Relaxed surfaces of ZrNiGe (P-62m)

Miller indices refer to the conventional cell with roughly a = 6.5 Å, c = 3.8 Å. A slab's termination, or an adsorbate's site, needn't be the most stable one. Unless it was free, the lattice is the bulk crystal's, which may come from another functional.

A (11-21) slab (15 Ge, 15 Ni and 15 Zr atoms), relaxed in r2SCAN+rVV10 with the first 15 atoms held:
45
Lattice="7.5195 0 0 -0.8284 7.4737 0 0 0 26.1402" pbc="T T F"
Ge 2.931 3.274 11.208
Ni 4.595 5.133 11.224
Ge 6.691 1.874 12.444
Ge 1.126 6.857 12.444
Zr 4.55 0.196 12.646
Zr -0.307 4.544 12.646
Ni 4.595 3.06 13.054
Ni 2.535 4.904 13.054
Zr 1.768 1.975 13.276
Ge 4.886 5.457 13.68
Ni 6.55 7.316 13.696
Ge 3.909 1.566 14.916
Ge 1.126 4.057 14.916
Zr 6.505 2.379 15.119
Zr 1.648 6.727 15.119
Ge 4.901 2.538 7.349
Ge 1.982 5.151 7.349
Zr 3.424 0.313 7.761
Zr -0.066 3.437 7.761
Ni 6.243 0.616 8.341
Zr 4.628 5.17 8.267
Ni -0.075 6.273 8.341
Ge 1.061 1.185 8.671
Ni 2.82 3.15 8.717
Ge 6.689 4.66 10.011
Ge 3.894 7.161 10.011
Zr 5.253 2.383 10.142
Zr 1.79 5.483 10.142
Ni 2.633 0.887 10.602
Ni 0.591 2.714 10.602
Zr 6.532 7.296 10.763
Ni 6.45 5.109 15.537
Ni 4.367 6.974 15.537
Zr 3.729 4.165 15.827
Ge 0.029 0.032 16.029
Ni 1.744 1.948 15.999
Zr 4.395 1.343 17.575
Zr 0.851 4.516 17.575
Ni 7.255 1.673 17.695
Ge 5.852 3.644 17.677
Ge 2.977 6.217 17.677
Ni 0.864 7.395 17.695
Zr 5.653 6.315 18.117
Ni 3.521 3.933 18.26
Ge 1.927 2.153 18.497

A (20-21) slab (30 Ge, 30 Ni and 30 Zr atoms), relaxed in r2SCAN+rVV10:
90
Lattice="6.469 0 0 0 18.9912 0 0 0 26.3084" pbc="T T F"
Ni 4.95 0.045 8.069
Ge 3.329 4.172 8.097
Ge 6.437 13.767 8.099
Zr 5.175 16.207 8.379
Zr 1.686 6.335 8.473
Zr 2.771 1.605 8.641
Ge 0.058 1.676 8.552
Zr 5.885 11.181 8.64
Ge 3.212 11.299 8.617
Ge 6.423 8.45 8.696
Ge 3.065 17.846 8.728
Ni 0.747 18.289 8.844
Ni 1.003 3.881 8.869
Zr 4.974 6.152 8.923
Ni 4.045 9.003 8.905
Ni 4.15 13.581 8.968
Zr 1.9 15.448 9.006
Ni 4.942 3.12 9.786
Ni 1.636 12.661 9.774
Zr 1.846 9.715 10.39
Zr 5.115 0.161 10.513
Ge 3.175 7.323 10.495
Ge 0.055 16.773 10.585
Ge 6.44 4.812 10.766
Ni 0.801 2.278 10.924
Zr 2.746 4.617 10.893
Ni 0.767 7.126 10.868
Zr 5.954 14.15 10.882
Ni 4.047 16.592 10.929
Ni 4.003 11.862 10.958
Ge 3.204 14.212 11.022
Zr 5.122 9.112 11.183
Zr 1.929 18.612 11.245
Ge 3.237 1.99 11.289
Ge 6.426 11.498 11.258
Ni 4.849 6.23 11.984
Ni 1.63 15.682 12.071
Zr 5.217 3.284 12.698
Ge 3.217 10.369 12.735
Ge 0.049 0.884 12.795
Zr 1.836 12.719 12.798
Ni 0.834 5.34 13.096
Zr 2.688 7.731 13.124
Ge 6.446 7.725 13.121
Ni 0.791 10.059 13.086
Ni 4.068 0.64 13.213
Ni 4.025 14.913 13.223
Ge 3.211 17.246 13.188
Zr 5.922 17.24 13.185
Ge 3.284 5.096 13.513
Zr 5.07 12.253 13.511
Zr 1.983 2.696 13.611
Ge 6.452 14.602 13.573
Ni 4.865 9.289 14.237
Ni 1.614 18.741 14.324
Ge 0.002 3.99 15.019
Zr 5.163 6.359 15.063
Ge 3.192 13.473 15.051
Zr 1.888 15.859 15.125
Ge 6.438 10.759 15.286
Ni 0.769 13.109 15.35
Zr 5.981 1.363 15.416
Ni 4.036 3.702 15.384
Ni 0.813 8.379 15.379
Zr 2.719 10.821 15.426
Ni 4.001 17.845 15.44
Ge 3.205 1.168 15.543
Ge 3.289 8.198 15.723
Zr 1.88 5.819 15.795
Ge 6.41 17.649 15.814
Zr 5.08 15.256 15.918
Ni 1.708 2.86 16.523
Ni 4.871 12.31 16.534
Zr 5.134 9.524 17.303
Ni 0.915 11.39 17.34
Ni 4.237 2.099 17.439
Ni 0.81 15.968 17.404
Zr 1.739 18.819 17.385
Ni 3.981 6.682 17.464
Ge 6.299 7.125 17.58
Ge 3.189 16.521 17.613
Zr 6.006 4.375 17.667
Ge 6.446 13.673 17.691
Zr 2.65 13.79 17.669
Ge 3.292 4.304 17.757
Zr 4.92 18.636 17.835
Zr 1.94 8.764 17.93
Ge 0.095 1.808 18.212
Ni 1.715 5.936 18.239
Ge 3.202 11.205 18.209

A (10-10) slab (9 Ge, 9 Ni and 9 Zr atoms), relaxed in r2SCAN+rVV10 with the first 9 atoms held:
27
Lattice="3.8334 0 0 0 6.469 0 0 0 30.4243" pbc="T T F"
Zr 1.917 0.529 13.102
Ge 1.917 3.234 13.102
Ni 0 4.831 13.102
Ni 0 2.436 14.485
Ge 0 0 14.97
Zr 1.917 4.587 15.445
Zr 1.917 1.353 16.362
Ge 0 3.234 16.837
Ni 0 5.671 17.322
Ge 1.917 6.299 7.4
Zr 1.917 3.584 7.506
Ni 0 1.498 7.813
Ni 0 5.67 8.909
Ge 0 3.3 9.376
Zr 1.917 1.314 9.756
Zr 1.917 4.588 10.758
Ge 0 0 11.244
Ni 0 2.434 11.7
Ni 0 1.588 18.689
Zr 1.917 3.779 18.698
Ge 1.917 0.04 18.75
Ni 0 5.69 20.099
Ge 0 3.289 20.513
Zr 1.917 1.311 21.168
Zr 1.917 4.553 22.051
Ge 0 6.414 22.583
Ni 0 2.394 22.653

A (11-20) slab (12 Ge, 12 Ni and 12 Zr atoms), relaxed in r2SCAN+rVV10 with the first 13 atoms held:
36
Lattice="3.8334 0 0 0 11.2046 0 0 0 27.0982" pbc="T T F"
Zr 1.917 0 11.802
Ge 0 1.867 12.331
Ge 1.917 5.602 12.331
Ge 0 9.337 12.331
Ni 0 4.22 13.129
Ni 0 6.985 13.129
Ni 0 0 13.969
Zr 1.917 2.343 14.213
Zr 1.917 8.862 14.213
Zr 1.917 5.602 15.036
Ge 1.917 0 15.565
Ge 0 3.735 15.565
Ge 0 7.47 15.565
Zr 1.917 1.914 7.549
Zr 1.917 9.291 7.549
Ni 0 0 7.742
Zr 1.917 5.602 8.728
Ge 0 3.553 8.796
Ge 0 7.651 8.796
Ge 1.917 0 9.277
Ni 0 1.392 9.902
Ni 0 9.813 9.902
Ni 0 5.602 10.488
Zr 1.917 3.234 10.878
Zr 1.917 7.97 10.878
Ni 0 1.371 16.323
Ni 0 9.833 16.323
Ni 0 5.602 17.081
Zr 1.917 3.287 17.518
Zr 1.917 7.918 17.518
Zr 1.917 0 18.304
Ge 0 1.864 18.839
Ge 0 9.34 18.839
Ge 1.917 5.602 19.08
Ni 0 4.242 19.153
Ni 0 6.962 19.153

A (21-31) slab (18 Ge, 18 Ni and 18 Zr atoms), relaxed in r2SCAN+rVV10 with the first 22 atoms held:
54
Lattice="7.5195 0 0 1.1259 9.968 0 0 0 25.8176" pbc="T T F"
Ge 0.977 1.364 10.904
Ni 1.813 8.854 10.892
Ge 6.691 5.141 11.213
Zr 1.768 5.979 11.207
Zr 6.505 7.858 11.375
Zr 5.259 2.951 11.982
Ni 0.581 3.401 12.288
Ni 4.595 5.896 12.312
Ge 4.737 0.314 12.448
Ni 2.641 1.614 12.745
Ge 2.931 4.092 12.757
Ge 1.126 7.869 13.066
Zr 3.722 8.706 13.061
Zr 7.333 0.618 13.229
Zr 7.213 5.679 13.836
Ni 2.535 6.129 14.141
Ni 6.55 8.624 14.165
Ge 6.691 3.042 14.302
Ni 4.595 4.342 14.599
Ge 4.886 6.819 14.611
Ge 1.954 0.629 14.92
Zr 4.55 1.466 14.914
Ge 4.124 9.563 7.359
Zr 5.521 0.539 7.704
Zr 2.381 2.201 7.934
Zr 2.609 7.555 8.311
Ge 1.895 4.891 8.518
Ni 0.76 0.444 8.643
Ni 5.4 7.975 8.773
Ge 7.749 8.514 9.019
Ni 7.395 6.166 9.188
Ge 4.737 2.469 9.326
Zr 7.353 3.299 9.359
Zr 4.604 5.239 9.445
Zr 3.33 0.218 10.147
Ni 6.133 0.677 10.42
Ni 2.67 3.234 10.394
Ge 3.886 7.554 10.645
Zr 1.799 3.391 15.103
Zr 1.44 8.498 15.759
Ni 7.466 1.484 15.896
Ni 4.341 8.738 15.943
Ni 6.51 7.003 16.223
Ge 1.095 5.837 16.286
Zr 6.455 4.228 16.738
Ge 6.431 9.322 16.886
Ge 3.913 3.4 17.041
Zr 3.678 6.151 16.951
Ni 5.444 1.629 17.431
Zr 2.562 0.999 17.531
Ni 1.609 3.795 17.512
Ni 8.535 9.901 17.865
Ge 2.897 8.419 18.11
Ge 7.607 2.203 18.269
